Relaxed structures from a DFT study of N on O's site in amorphous In-Ga-Zn oxide (In:Ga:Zn = 2:1:2)

They can include metastable forms and reference structures, such as a clean host or a free molecule. Learned potentials proposed many of the starting structures, and made any amorphous part.

A periodic cell (Ga14In28NO90Zn28, charge +1), relaxed in r2SCAN:
161
Lattice="12.618 0 0 0 12.618 0 0 0 12.618" pbc="T T T"
Zn 5.754 4.263 0.096
In 1.504 9.262 0.141
O 4.377 10.44 0.066
Ga 6.842 7.185 0.34
In 10.698 7.98 0.695
O 4.314 3.178 0.79
O 7.572 3.635 0.761
In 9.393 4.846 0.782
O 11.265 5.884 0.758
O 9.458 9.908 0.768
O 2.978 7.918 0.871
Zn 5.224 1.53 1.124
O 5.597 5.966 1.091
O 12.356 12.565 1.079
O 12.278 9.353 1.293
O 1.282 5.205 1.447
O 6.546 8.663 1.357
O 7.046 11.566 1.498
Ga 8.185 0.427 1.561
O 1.653 2.177 1.57
Ga 7.823 9.916 1.725
In 10.919 11.195 1.681
Zn 2.736 3.788 1.751
In 4.318 9.37 1.821
In 2.142 0.065 1.917
O 2.218 10.486 1.91
Zn 12.391 1.688 2.095
O 6.863 1.512 2.296
Zn 2.36 6.662 2.302
O 11.271 3.17 2.389
Zn 12.214 4.898 2.356
O 9.677 0.076 2.547
O 4.223 0.531 2.488
Ga 7.5 3.277 2.664
O 10.204 7.681 2.703
O 8.697 4.93 2.781
O 3.388 5.032 3.127
Zn 5.247 5.749 3.109
Zn 5.806 12.006 3.114
In 0.823 9.583 3.226
O 4.088 7.723 3.275
O 8.527 9.77 3.406
O 5.26 10.17 3.515
O 0.816 0.527 3.638
O 1.178 7.544 3.64
Ga 9.632 6.232 3.658
O 11.584 10.604 3.654
O 6.032 3.673 3.818
Zn 4.771 2.006 3.872
Zn 10.481 3.34 4.107
O 11.26 5.434 4.058
O 8.595 2.57 4.15
Zn 8.941 0.569 4.312
O 6.329 6.763 4.347
In 10.284 9.02 4.309
Ga 5.455 8.496 4.409
O 7.317 12.052 4.574
Ga 2.806 4.501 4.8
Zn 2.901 7.573 4.927
O 3.192 2.744 5.02
Ga 7.845 10.348 5
O 1.425 10.459 5.05
In 12.143 12.167 5.049
Zn 2.018 1.159 5.091
O 1.007 4.531 5.107
O 3.662 0.055 5.173
In 0.067 6.498 5.257
O 9.208 7.112 5.252
N 4.934 0.849 5.477
In 7.22 3.308 5.613
O 10.257 0.355 5.67
O 6.864 8.971 5.662
Ga 7.459 6.864 5.809
O 11.595 8.331 5.828
O 4.174 8.767 5.814
O 3.543 5.797 5.874
O 10.854 3.329 6.002
O 9.421 10.068 5.982
In 3.34 10.733 5.964
Zn 6.243 12.286 6.246
O 0.461 1.165 6.394
O 1.542 7.565 6.377
O 8.117 5.013 6.465
In 0.261 3.43 6.721
In 0.59 9.413 6.843
In 4.238 2.264 7.03
In 10.124 5.115 7.04
Zn 5.088 5.522 6.979
O 12.048 11.226 7
Zn 10.02 1.91 7.071
O 5.07 10.981 7.128
O 5.803 3.742 7.163
O 12.182 5.548 7.196
Zn 5.568 9.041 7.237
Zn 9.676 11.631 7.224
O 8.052 2.151 7.257
O 6.35 6.971 7.275
In 10.199 8.693 7.526
Zn 2.619 6.499 7.557
O 7.644 11.966 7.551
O 2.259 10.229 7.736
O 3.01 0.737 7.818
Ga 12.422 0.202 7.942
O 2.813 3.594 8.069
O 10.597 0.461 8.381
O 10.116 6.801 8.383
Zn 4.448 12.21 8.465
Ga 7.457 0.951 8.612
O 0.023 2.614 8.615
O 9.898 3.729 8.637
In 7.758 3.981 8.642
O 5.585 1.181 8.698
O 4.228 6.182 8.749
O 12.169 8.564 8.658
Ga 12.2 6.617 8.785
O 9.442 10.079 8.809
In 1.91 1.875 9.125
O 1.44 6.403 9.08
O 6.11 9.056 9.098
Zn 7.572 10.535 9.056
In 6.099 6.939 9.437
O 0.849 12.576 9.49
O 7.76 5.77 9.714
In 2.172 10.68 9.688
In 3.434 4.559 9.89
O 7.444 2.469 10.037
O 8.282 12.579 9.959
Ga 10.081 0.121 10.2
In 11.397 3.349 10.24
O 4.083 11.394 10.152
O 11.645 5.628 10.298
Zn 11.723 9.454 10.385
In 5.343 2.198 10.547
In 9.608 6.287 10.536
Ga 2.089 7.339 10.506
O 3.052 8.86 10.537
O 3.182 2.481 10.659
O 5.365 4.285 10.769
O 11.204 1.342 11.002
In 5.173 9.607 10.951
O 10.785 11.221 11.036
O 7.271 10.378 11.132
O 10.322 8.28 11.217
O 0.731 10.418 11.191
Zn 9.183 9.955 11.317
O 0.589 3.52 11.445
O 2.762 5.819 11.425
O 9.721 4.061 11.494
O 5.667 7.508 11.479
In 0.031 12.451 11.598
Zn 8.467 2.568 11.727
O 0.646 7.6 11.67
Zn 7.189 12.231 11.694
O 5.529 0.692 11.975
Zn 3.895 12.177 11.959
In 0.419 5.499 12.109
Zn 1.956 2.323 12.239
O 2.123 0.251 12.311
O 8.561 0.811 12.459
Zn 4.12 6.658 12.513
O 8.568 6.674 12.593

A periodic cell (Ga14In28NO90Zn28, charge +1), relaxed in HSE06:
161
Lattice="12.618 0 0 0 12.618 0 0 0 12.618" pbc="T T T"
O 4.389 10.418 0.047
Zn 5.745 4.256 0.131
In 1.485 9.257 0.141
Ga 6.832 7.193 0.31
In 10.72 7.983 0.695
O 4.318 3.174 0.835
O 7.569 3.64 0.793
In 9.364 4.869 0.778
O 11.247 5.888 0.757
O 9.474 9.913 0.782
O 2.964 7.93 0.868
Zn 5.226 1.52 1.134
O 5.58 5.99 1.065
O 12.332 12.553 1.062
O 6.562 8.662 1.335
O 12.286 9.344 1.298
O 1.274 5.208 1.443
O 7.058 11.558 1.492
Ga 8.188 0.417 1.551
O 1.661 2.161 1.578
Ga 7.828 9.912 1.724
In 10.924 11.191 1.697
Zn 2.731 3.787 1.77
In 4.312 9.369 1.801
In 2.156 0.065 1.927
O 2.211 10.49 1.901
Zn 12.402 1.669 2.09
O 6.877 1.498 2.297
Zn 12.202 4.886 2.347
Zn 2.328 6.669 2.3
O 11.306 3.152 2.428
O 9.673 0.06 2.539
O 4.223 0.522 2.499
Ga 7.501 3.261 2.686
O 10.207 7.686 2.69
O 8.74 4.911 2.791
O 3.366 5.041 3.149
Zn 5.192 5.844 3.075
Zn 5.816 11.996 3.101
In 0.838 9.587 3.225
O 4.084 7.729 3.263
O 8.541 9.775 3.396
O 5.268 10.157 3.47
O 0.829 0.499 3.651
Ga 9.646 6.24 3.654
O 1.18 7.558 3.654
O 11.597 10.592 3.651
Zn 4.78 2.001 3.901
O 6.056 3.628 3.862
Zn 10.463 3.363 4.11
O 11.274 5.451 4.061
O 8.6 2.559 4.165
Zn 8.932 0.556 4.297
O 6.319 6.785 4.331
In 10.288 9.015 4.296
Ga 5.448 8.515 4.399
O 7.311 12.038 4.581
Ga 2.808 4.501 4.824
Zn 2.901 7.574 4.938
O 3.192 2.748 5.037
Ga 7.856 10.34 4.986
O 1.439 10.432 5.048
In 12.144 12.156 5.041
Zn 2.015 1.163 5.115
O 3.659 0.057 5.207
O 1.016 4.538 5.161
O 9.189 7.143 5.217
In 0.065 6.499 5.266
N 4.902 0.833 5.498
O 10.262 0.326 5.645
In 7.247 3.32 5.63
O 6.853 8.988 5.646
Ga 7.453 6.866 5.784
O 11.595 8.329 5.816
O 4.166 8.793 5.793
O 3.551 5.795 5.889
O 10.828 3.336 6.021
O 9.426 10.053 5.962
In 3.324 10.739 5.983
Zn 6.235 12.273 6.248
O 0.444 1.174 6.414
O 8.133 5.034 6.434
O 1.538 7.551 6.384
In 0.211 3.44 6.724
In 0.593 9.393 6.829
Zn 10.02 1.857 7.017
In 4.262 2.265 7.04
Zn 5.096 5.51 6.998
O 12.067 11.208 6.968
In 10.103 5.108 7.087
O 5.049 10.984 7.135
O 5.838 3.735 7.181
O 12.144 5.565 7.193
Zn 5.572 9.053 7.22
Zn 9.675 11.61 7.222
O 8.071 2.159 7.274
O 6.353 6.978 7.253
In 10.205 8.682 7.498
Zn 2.614 6.462 7.564
O 7.644 11.975 7.553
O 2.225 10.252 7.736
O 3.006 0.766 7.821
Ga 12.449 0.152 7.929
O 2.901 3.6 8.104
O 10.634 0.455 8.357
O 10.094 6.819 8.385
Zn 4.427 12.221 8.467
Ga 7.46 0.953 8.614
O 0.066 2.721 8.64
O 12.158 8.562 8.642
O 5.589 1.173 8.708
O 9.88 3.771 8.689
In 7.753 3.966 8.674
O 4.252 6.181 8.762
Ga 12.189 6.621 8.786
O 9.467 10.085 8.759
In 1.911 1.903 9.109
O 1.424 6.416 9.074
O 6.119 9.064 9.088
Zn 7.603 10.537 9.056
In 6.114 6.963 9.408
O 0.857 12.584 9.483
O 7.751 5.775 9.696
In 2.17 10.655 9.691
In 3.482 4.555 9.909
O 8.311 12.595 9.947
O 7.426 2.46 10.048
O 4.065 11.38 10.145
Ga 10.107 0.125 10.169
In 11.398 3.36 10.261
O 11.626 5.646 10.302
Zn 11.687 9.468 10.351
In 5.325 2.175 10.55
In 9.597 6.289 10.528
Ga 2.083 7.327 10.502
O 3.051 8.845 10.516
O 3.162 2.473 10.667
O 5.37 4.238 10.802
In 5.176 9.611 10.929
O 11.229 1.334 10.977
O 10.79 11.223 11.01
O 7.28 10.392 11.112
O 10.313 8.283 11.232
O 0.732 10.408 11.185
O 2.773 5.816 11.406
O 5.671 7.523 11.449
Zn 9.187 9.971 11.361
O 0.55 3.532 11.492
O 9.721 4.058 11.519
In 0.034 12.437 11.593
Zn 8.458 2.575 11.736
O 0.659 7.582 11.683
Zn 7.195 12.247 11.677
O 5.514 0.685 11.975
Zn 3.883 12.157 11.954
In 0.401 5.502 12.119
Zn 1.937 2.316 12.243
O 2.112 0.235 12.33
O 8.556 0.817 12.459
Zn 4.113 6.694 12.483
O 8.544 6.658 12.56

A periodic cell (Ga14In28NO90Zn28, net moment 1 μB), relaxed in r2SCAN:
161
Lattice="12.618 0 0 0 12.618 0 0 0 12.618" pbc="T T T"
O 8.592 6.738 0.021
O 4.07 10.388 0.007
Zn 5.818 4.303 0.147
In 1.645 9.38 0.106
Ga 6.851 7.246 0.319
O 4.357 3.169 0.721
O 11.351 5.92 0.74
In 10.681 7.983 0.695
O 9.492 9.869 0.728
O 7.632 3.684 0.758
In 9.458 4.899 0.779
O 2.955 7.906 0.883
O 12.264 12.566 0.958
O 5.613 6.023 1.078
Zn 5.276 1.588 1.213
O 12.345 9.317 1.2
O 6.513 8.732 1.331
O 1.365 5.146 1.42
O 7.126 11.571 1.403
Ga 8.257 0.473 1.501
In 10.934 11.184 1.625
O 1.789 1.979 1.669
Ga 7.88 9.904 1.673
Zn 2.784 3.678 1.757
In 4.264 9.352 1.828
O 2.207 10.491 2.03
Zn 12.387 1.592 2.07
O 6.96 1.547 2.255
O 11.333 3.151 2.348
Zn 12.279 4.854 2.311
Zn 2.428 6.582 2.337
O 9.678 0.048 2.538
O 4.372 0.427 2.481
In 2.223 12.615 2.577
Ga 7.555 3.322 2.678
O 10.264 7.686 2.716
O 8.865 4.896 2.772
Zn 5.94 11.893 2.971
Zn 5.338 5.665 3.138
O 3.424 4.91 3.158
In 0.728 9.431 3.158
O 4.05 7.69 3.293
O 8.489 9.793 3.4
O 5.165 10.184 3.506
O 0.452 0.495 3.613
O 1.175 7.427 3.629
O 11.512 10.512 3.594
O 6.227 4 3.747
Ga 9.715 6.225 3.664
Zn 10.463 3.342 4.041
O 11.329 5.388 4.049
Zn 4.494 1.304 4.215
O 8.618 2.566 4.158
Zn 8.895 0.608 4.254
O 6.351 6.862 4.317
Ga 5.441 8.511 4.401
In 10.233 8.998 4.35
O 7.242 12.085 4.549
O 3.069 12.498 4.672
Ga 2.903 4.334 4.824
Zn 2.922 7.471 4.971
O 1.299 10.248 4.995
Ga 7.828 10.396 5
In 12.025 12.067 5.032
O 1.104 4.436 5.166
In 0.093 6.441 5.248
O 9.212 7.146 5.206
O 3.302 2.597 5.288
In 7.105 3.271 5.601
O 10.141 0.261 5.665
N 5.705 1.612 5.653
O 6.779 9.104 5.654
In 3.252 10.688 5.706
Ga 7.479 6.798 5.767
O 4.142 8.767 5.804
Zn 2.096 1.002 5.861
O 3.622 5.684 5.873
O 11.589 8.286 5.852
O 10.778 3.292 5.993
O 9.375 10.061 6.015
Zn 6.216 12.453 6.204
O 8.112 5.017 6.291
O 1.578 7.416 6.412
O 0.288 1.111 6.491
In 0.151 3.388 6.685
In 0.634 9.308 6.829
O 4.927 11.197 6.878
Zn 9.941 1.813 6.956
In 10.05 5.103 7.029
Zn 5.13 5.688 7.048
O 11.963 11.104 6.982
O 12.132 5.496 7.148
Zn 5.515 9.217 7.178
In 4.418 2.511 7.262
O 6.437 7.076 7.264
Zn 9.553 11.62 7.263
O 8.07 2.21 7.361
O 5.917 3.979 7.469
Zn 2.533 6.068 7.52
In 10.253 8.735 7.579
O 2.224 10.39 7.614
O 7.551 12 7.553
O 3.018 0.935 7.667
Ga 12.291 0.048 7.955
O 2.873 3.751 8.127
O 10.508 0.437 8.389
O 10.133 6.811 8.362
Zn 4.38 12.261 8.378
Ga 7.413 0.997 8.644
O 12.236 8.488 8.644
O 0.072 2.801 8.652
O 9.831 3.925 8.748
Ga 12.208 6.545 8.73
O 5.523 1.222 8.77
In 7.694 4.02 8.756
O 4.236 6.277 8.819
O 9.341 10.031 8.868
O 6.007 9.198 9.029
O 1.436 6.312 9.068
Zn 7.497 10.598 9.077
In 1.871 1.93 9.159
In 6.117 7.083 9.405
O 0.837 12.598 9.379
In 2.157 10.727 9.607
O 7.73 5.867 9.752
In 3.558 4.59 9.969
O 8.194 12.546 9.952
O 7.426 2.451 10.108
O 4.062 11.47 10.086
Ga 9.979 0.201 10.273
In 11.41 3.411 10.261
O 11.69 5.651 10.31
Ga 2.189 7.342 10.372
O 3.086 8.895 10.372
In 9.629 6.256 10.489
O 3.202 2.529 10.632
Zn 12.057 9.004 10.559
In 5.335 2.175 10.694
O 5.455 4.272 10.824
O 11.175 1.422 10.937
In 5.124 9.682 10.936
Zn 9.296 9.951 11.102
O 0.744 10.402 11.127
O 10.727 11.331 11.067
O 10.377 8.233 11.191
O 7.25 10.336 11.151
O 2.787 5.876 11.424
O 0.598 3.529 11.519
O 9.726 4.125 11.498
O 5.665 7.591 11.464
In 12.587 12.439 11.52
O 0.736 7.677 11.551
Zn 7.163 12.188 11.736
Zn 8.472 2.629 11.763
O 2.002 0.332 11.921
Zn 3.756 12.231 11.956
O 5.478 0.617 12.059
In 0.51 5.546 12.088
Zn 1.884 2.243 12.281
O 8.592 0.823 12.385
Zn 4.143 6.695 12.522

A periodic cell (Ga14In28NO90Zn28, net moment 1 μB), relaxed in HSE06:
161
Lattice="12.618 0 0 0 12.618 0 0 0 12.618" pbc="T T T"
O 4.104 10.382 -0.001
In 1.608 9.364 0.12
Zn 5.805 4.298 0.166
Ga 6.84 7.244 0.301
O 11.337 5.919 0.739
In 10.692 7.984 0.691
O 9.508 9.876 0.728
O 4.359 3.164 0.759
O 7.63 3.693 0.769
In 9.43 4.927 0.764
O 2.941 7.917 0.871
O 12.216 12.556 0.929
O 5.598 6.034 1.062
Zn 5.28 1.573 1.219
O 12.347 9.304 1.217
O 6.53 8.73 1.306
O 1.365 5.15 1.422
O 7.137 11.566 1.398
Ga 8.259 0.466 1.502
O 1.806 1.949 1.681
Ga 7.886 9.899 1.661
In 10.932 11.18 1.651
Zn 2.781 3.67 1.785
In 4.255 9.348 1.809
O 2.199 10.494 2.021
Zn 12.406 1.563 2.067
O 6.975 1.548 2.257
Zn 12.271 4.84 2.308
Zn 2.418 6.584 2.345
O 11.38 3.125 2.398
O 9.67 0.032 2.543
O 4.377 0.418 2.5
In 2.244 12.6 2.61
Ga 7.568 3.319 2.682
O 10.257 7.687 2.699
O 8.904 4.879 2.764
Zn 5.947 11.876 2.962
Zn 5.329 5.654 3.138
O 3.41 4.902 3.193
In 0.738 9.432 3.164
O 4.027 7.702 3.28
O 8.502 9.798 3.384
O 5.182 10.162 3.459
O 0.454 0.437 3.599
O 1.165 7.432 3.639
O 11.52 10.495 3.599
Ga 9.726 6.227 3.654
O 6.256 4.011 3.753
Zn 10.464 3.35 4.054
O 11.337 5.404 4.056
Zn 8.876 0.602 4.248
Zn 4.488 1.311 4.225
O 8.62 2.565 4.17
O 6.321 6.867 4.318
In 10.23 8.99 4.337
Ga 5.422 8.517 4.387
O 7.233 12.071 4.556
O 3.065 12.498 4.694
Ga 2.902 4.346 4.867
Zn 2.91 7.492 4.967
O 1.32 10.218 4.994
Ga 7.832 10.382 4.978
In 12.007 12.07 5.021
O 1.109 4.44 5.218
O 9.188 7.17 5.163
O 3.338 2.616 5.327
In 0.089 6.44 5.259
O 10.137 0.249 5.649
N 5.735 1.621 5.641
In 7.125 3.285 5.605
O 6.765 9.111 5.632
Ga 7.473 6.802 5.742
In 3.229 10.698 5.745
O 11.575 8.284 5.848
O 4.132 8.791 5.789
Zn 2.112 1.027 5.882
O 3.62 5.705 5.895
O 10.774 3.3 6.018
O 9.372 10.05 5.996
Zn 6.217 12.437 6.214
O 8.134 5.032 6.252
O 1.56 7.434 6.408
O 0.296 1.138 6.493
In 0.131 3.403 6.711
In 0.613 9.31 6.818
Zn 9.938 1.79 6.931
O 11.987 11.118 6.945
O 4.91 11.202 6.89
In 10.034 5.092 7.06
Zn 5.144 5.678 7.053
O 12.104 5.509 7.151
Zn 5.519 9.222 7.163
In 4.437 2.517 7.283
O 6.449 7.075 7.251
Zn 9.549 11.601 7.26
O 8.086 2.223 7.382
O 5.944 3.97 7.459
Zn 2.56 6.154 7.536
In 10.24 8.718 7.56
O 2.192 10.381 7.626
O 7.55 12.009 7.568
O 3.033 0.947 7.677
Ga 12.315 0.045 7.934
O 2.916 3.73 8.163
O 10.533 0.429 8.36
O 10.112 6.817 8.358
Zn 4.38 12.271 8.39
Ga 7.42 1.006 8.649
O 12.215 8.489 8.633
O 0.101 2.838 8.675
Ga 12.203 6.549 8.729
O 5.529 1.231 8.773
In 7.69 4.009 8.786
O 9.817 3.965 8.792
O 4.259 6.267 8.818
O 9.348 10.035 8.825
O 6.006 9.193 9.022
O 1.431 6.339 9.061
Zn 7.508 10.596 9.076
In 1.881 1.93 9.159
In 6.126 7.093 9.387
O 0.848 12.596 9.363
In 2.157 10.71 9.613
O 7.722 5.867 9.744
O 8.223 12.572 9.948
In 3.563 4.592 9.975
O 7.405 2.454 10.124
O 4.051 11.454 10.081
Ga 10.013 0.188 10.224
In 11.419 3.411 10.282
O 11.684 5.656 10.306
Ga 2.165 7.346 10.387
O 3.083 8.883 10.36
In 9.627 6.242 10.47
Zn 12.034 9.017 10.543
O 3.189 2.526 10.643
In 5.317 2.171 10.695
O 5.434 4.25 10.84
O 11.191 1.41 10.907
In 5.124 9.678 10.923
O 10.751 11.314 11.009
Zn 9.299 9.958 11.117
O 0.755 10.389 11.13
O 7.252 10.354 11.127
O 10.366 8.227 11.199
O 2.781 5.878 11.41
O 5.667 7.598 11.443
O 9.734 4.12 11.514
In 12.587 12.426 11.511
O 0.573 3.537 11.556
O 0.719 7.669 11.561
Zn 7.173 12.207 11.724
Zn 8.468 2.629 11.773
O 1.986 0.323 11.907
Zn 3.744 12.215 11.949
O 5.466 0.622 12.05
In 0.495 5.545 12.102
Zn 1.877 2.231 12.287
O 8.588 0.827 12.397
Zn 4.136 6.717 12.5
O 8.573 6.73 12.614

A periodic cell (Ga14In28NO90Zn28, charge -1), relaxed in r2SCAN:
161
Lattice="12.618 0 0 0 12.618 0 0 0 12.618" pbc="T T T"
O 8.589 6.757 0.031
Zn 5.821 4.299 0.148
In 1.66 9.389 0.092
Ga 6.841 7.251 0.303
O 4.354 3.171 0.72
O 11.355 5.928 0.734
In 10.671 7.985 0.685
O 9.482 9.867 0.719
O 7.633 3.686 0.757
In 9.45 4.922 0.778
O 2.959 7.908 0.873
O 12.257 12.576 0.935
O 5.607 6.027 1.067
Zn 5.273 1.595 1.237
O 12.347 9.325 1.18
O 6.496 8.741 1.308
O 1.365 5.155 1.416
O 7.114 11.57 1.404
Ga 8.259 0.459 1.504
In 10.941 11.181 1.601
O 1.793 1.978 1.657
Ga 7.868 9.905 1.666
Zn 2.782 3.679 1.761
In 4.263 9.363 1.823
O 2.209 10.503 2.025
Zn 12.393 1.591 2.057
O 6.975 1.548 2.249
Zn 12.274 4.865 2.306
Zn 2.428 6.596 2.336
O 11.354 3.153 2.359
O 9.687 0.028 2.529
O 4.378 0.455 2.521
In 2.245 0.014 2.609
Ga 7.567 3.321 2.684
O 10.287 7.679 2.712
O 8.849 4.914 2.76
Zn 5.937 11.923 3
O 3.417 4.933 3.146
Zn 5.344 5.638 3.133
In 0.731 9.44 3.146
O 4.019 7.721 3.297
O 8.475 9.748 3.389
O 5.175 10.188 3.493
O 0.44 0.484 3.596
O 1.152 7.434 3.615
O 11.51 10.509 3.579
O 6.237 3.997 3.736
Ga 9.701 6.23 3.663
O 11.306 5.383 4.048
O 8.652 2.562 4.14
Zn 10.478 3.35 4.053
Zn 8.896 0.603 4.24
Zn 4.485 1.349 4.289
O 6.333 6.869 4.294
In 10.23 8.999 4.338
Ga 5.428 8.518 4.399
O 7.279 12.062 4.517
O 3.044 12.495 4.679
Ga 2.856 4.348 4.802
Zn 2.918 7.479 4.975
O 1.294 10.25 4.992
Ga 7.82 10.38 4.984
In 12.033 12.055 5.026
O 3.118 2.606 5.219
O 1.062 4.506 5.162
In 0.066 6.46 5.24
O 9.195 7.161 5.193
In 7.109 3.2 5.618
O 6.771 9.097 5.648
O 10.145 0.246 5.652
N 5.693 1.663 5.715
Ga 7.465 6.766 5.739
In 3.259 10.71 5.714
O 11.584 8.295 5.844
O 4.135 8.781 5.807
Zn 2.066 1.022 5.854
O 3.623 5.678 5.86
O 10.78 3.289 6.017
O 9.371 10.058 6.007
O 8.117 4.99 6.208
Zn 6.279 12.541 6.188
O 1.571 7.416 6.404
O 0.255 1.108 6.492
In 0.162 3.408 6.68
In 0.638 9.306 6.824
O 4.959 11.229 6.848
Zn 9.955 1.78 6.933
In 10.018 5.094 7.036
Zn 5.13 5.663 7.046
O 11.96 11.091 6.979
O 12.103 5.505 7.146
In 4.412 2.506 7.177
O 6.445 7.053 7.247
Zn 5.519 9.267 7.165
Zn 9.546 11.618 7.253
O 8.139 2.237 7.443
Zn 2.527 6.047 7.499
O 5.918 3.999 7.572
In 10.247 8.744 7.57
O 2.226 10.389 7.61
O 7.573 11.998 7.557
O 3 0.928 7.67
Ga 12.287 0.035 7.95
O 2.876 3.758 8.097
O 10.118 6.828 8.346
Zn 4.404 12.282 8.348
O 10.509 0.419 8.392
O 12.234 8.491 8.635
Ga 7.418 1 8.651
O 0.076 2.825 8.651
Ga 12.206 6.55 8.718
O 5.537 1.218 8.794
In 7.665 4.017 8.819
O 9.809 4.051 8.833
O 4.222 6.303 8.814
O 9.337 10.021 8.879
O 1.434 6.319 9.045
O 6.008 9.206 9.013
In 1.878 1.936 9.14
Zn 7.495 10.611 9.073
In 6.114 7.096 9.379
O 0.83 12.6 9.374
In 2.168 10.747 9.599
O 7.711 5.886 9.787
In 3.585 4.588 9.936
O 8.192 12.541 9.961
O 4.075 11.479 10.068
O 7.429 2.441 10.161
Ga 9.975 0.199 10.277
In 11.419 3.42 10.271
O 11.708 5.664 10.309
Ga 2.208 7.339 10.344
O 3.09 8.901 10.352
In 9.638 6.226 10.45
O 3.198 2.544 10.623
Zn 12.068 8.991 10.556
In 5.332 2.169 10.694
O 5.46 4.27 10.827
O 11.175 1.426 10.925
In 5.121 9.687 10.924
Zn 9.3 9.94 11.08
O 7.241 10.336 11.147
O 0.75 10.405 11.113
O 10.726 11.332 11.072
O 10.383 8.223 11.18
O 2.793 5.87 11.399
O 5.655 7.596 11.449
O 0.592 3.534 11.532
O 9.745 4.117 11.525
O 0.759 7.682 11.535
In 12.591 12.442 11.504
Zn 7.16 12.191 11.739
Zn 8.485 2.621 11.795
O 2.006 0.34 11.888
Zn 3.758 12.237 11.944
O 5.474 0.619 12.076
In 0.521 5.557 12.083
Zn 1.893 2.248 12.272
O 8.611 0.804 12.39
Zn 4.138 6.692 12.509
O 4.044 10.386 12.609

A periodic cell (Ga14In28NO90Zn28, charge -1), relaxed in HSE06:
161
Lattice="12.618 0 0 0 12.618 0 0 0 12.618" pbc="T T T"
O 8.571 6.751 0.002
In 1.632 9.38 0.109
Zn 5.811 4.295 0.162
Ga 6.83 7.251 0.283
O 11.338 5.929 0.733
In 10.686 7.99 0.683
O 9.501 9.875 0.721
O 4.361 3.169 0.762
O 7.633 3.693 0.765
In 9.42 4.949 0.758
O 2.947 7.916 0.859
O 12.202 12.57 0.904
O 5.595 6.037 1.049
Zn 5.279 1.582 1.246
O 12.353 9.317 1.198
O 6.513 8.742 1.279
O 1.361 5.159 1.417
O 7.126 11.566 1.4
Ga 8.264 0.451 1.505
In 10.939 11.178 1.631
O 1.812 1.95 1.669
Ga 7.876 9.901 1.656
Zn 2.782 3.671 1.791
In 4.259 9.357 1.802
O 2.207 10.507 2.021
Zn 12.416 1.563 2.054
O 6.994 1.549 2.25
Zn 12.265 4.851 2.303
Zn 2.415 6.599 2.34
O 11.402 3.127 2.412
O 9.679 0.013 2.538
In 2.274 0.003 2.645
O 4.39 0.456 2.552
Ga 7.581 3.32 2.689
O 8.887 4.899 2.748
O 10.279 7.682 2.697
Zn 5.946 11.906 2.993
Zn 5.335 5.623 3.132
O 3.399 4.934 3.18
In 0.744 9.447 3.155
O 3.999 7.737 3.281
O 8.49 9.755 3.374
O 5.2 10.164 3.445
O 0.445 0.426 3.58
O 1.144 7.443 3.625
O 11.519 10.495 3.588
O 6.259 4 3.74
Ga 9.711 6.231 3.652
Zn 10.479 3.356 4.067
O 11.314 5.401 4.053
Zn 8.877 0.6 4.237
O 8.654 2.562 4.151
Zn 4.489 1.37 4.311
O 6.304 6.869 4.29
In 10.229 8.992 4.327
Ga 5.412 8.521 4.383
O 7.272 12.045 4.525
O 3.045 12.494 4.704
Ga 2.85 4.368 4.846
Zn 2.899 7.509 4.959
O 1.317 10.224 4.993
Ga 7.824 10.364 4.966
In 12.012 12.066 5.015
O 3.133 2.625 5.235
O 1.061 4.515 5.213
O 9.173 7.181 5.151
In 0.061 6.462 5.252
O 10.141 0.242 5.641
In 7.121 3.204 5.624
O 6.761 9.096 5.626
N 5.711 1.672 5.734
Ga 7.459 6.764 5.713
O 11.567 8.293 5.843
O 4.127 8.803 5.79
In 3.238 10.72 5.755
Zn 2.08 1.049 5.868
O 3.617 5.705 5.883
O 10.779 3.298 6.041
O 9.367 10.046 5.993
O 8.141 4.996 6.159
Zn 6.282 12.535 6.191
O 1.551 7.449 6.394
O 0.262 1.139 6.494
In 0.142 3.429 6.711
In 0.612 9.319 6.813
Zn 9.953 1.769 6.923
O 11.982 11.112 6.942
O 4.951 11.229 6.856
Zn 5.145 5.643 7.047
In 9.999 5.083 7.061
O 12.072 5.522 7.148
Zn 5.525 9.272 7.146
In 4.443 2.493 7.196
O 6.458 7.042 7.233
Zn 9.541 11.605 7.248
O 8.15 2.241 7.464
Zn 2.574 6.194 7.517
O 5.956 3.993 7.567
In 10.228 8.724 7.554
O 2.196 10.377 7.623
O 7.571 12.005 7.57
O 3.013 0.922 7.673
Ga 12.311 0.039 7.932
O 2.938 3.706 8.133
O 10.09 6.829 8.342
O 10.533 0.411 8.364
Zn 4.407 12.282 8.36
O 12.209 8.492 8.625
Ga 7.421 1.004 8.66
O 0.114 2.861 8.675
Ga 12.201 6.556 8.716
O 5.542 1.215 8.812
O 4.242 6.292 8.806
O 9.339 10.018 8.845
In 7.661 4.006 8.851
O 9.797 4.064 8.857
O 1.43 6.347 9.037
O 6.006 9.196 9.003
In 1.9 1.931 9.133
Zn 7.501 10.608 9.07
In 6.124 7.101 9.358
O 0.841 12.595 9.36
In 2.166 10.729 9.604
O 7.705 5.886 9.782
In 3.584 4.587 9.935
O 8.221 12.563 9.958
O 4.063 11.459 10.065
Ga 10.008 0.185 10.23
O 7.408 2.444 10.18
In 11.427 3.419 10.288
O 11.7 5.67 10.302
O 3.085 8.886 10.334
In 9.635 6.219 10.437
Ga 2.178 7.342 10.367
Zn 12.048 9.007 10.544
O 3.18 2.54 10.642
In 5.311 2.165 10.7
O 5.434 4.251 10.84
O 11.188 1.414 10.894
In 5.118 9.679 10.909
O 10.755 11.311 11.008
Zn 9.303 9.947 11.083
O 0.763 10.392 11.119
O 7.236 10.354 11.122
O 10.375 8.219 11.19
O 2.786 5.868 11.383
O 5.656 7.601 11.425
O 9.752 4.114 11.534
In 12.59 12.43 11.495
O 0.561 3.543 11.571
O 0.739 7.674 11.55
Zn 7.167 12.208 11.73
Zn 8.484 2.618 11.805
O 1.989 0.328 11.884
Zn 3.746 12.22 11.936
O 5.459 0.623 12.072
In 0.502 5.555 12.099
Zn 1.882 2.236 12.277
O 8.609 0.805 12.402
Zn 4.132 6.709 12.484
O 4.061 10.373 12.597
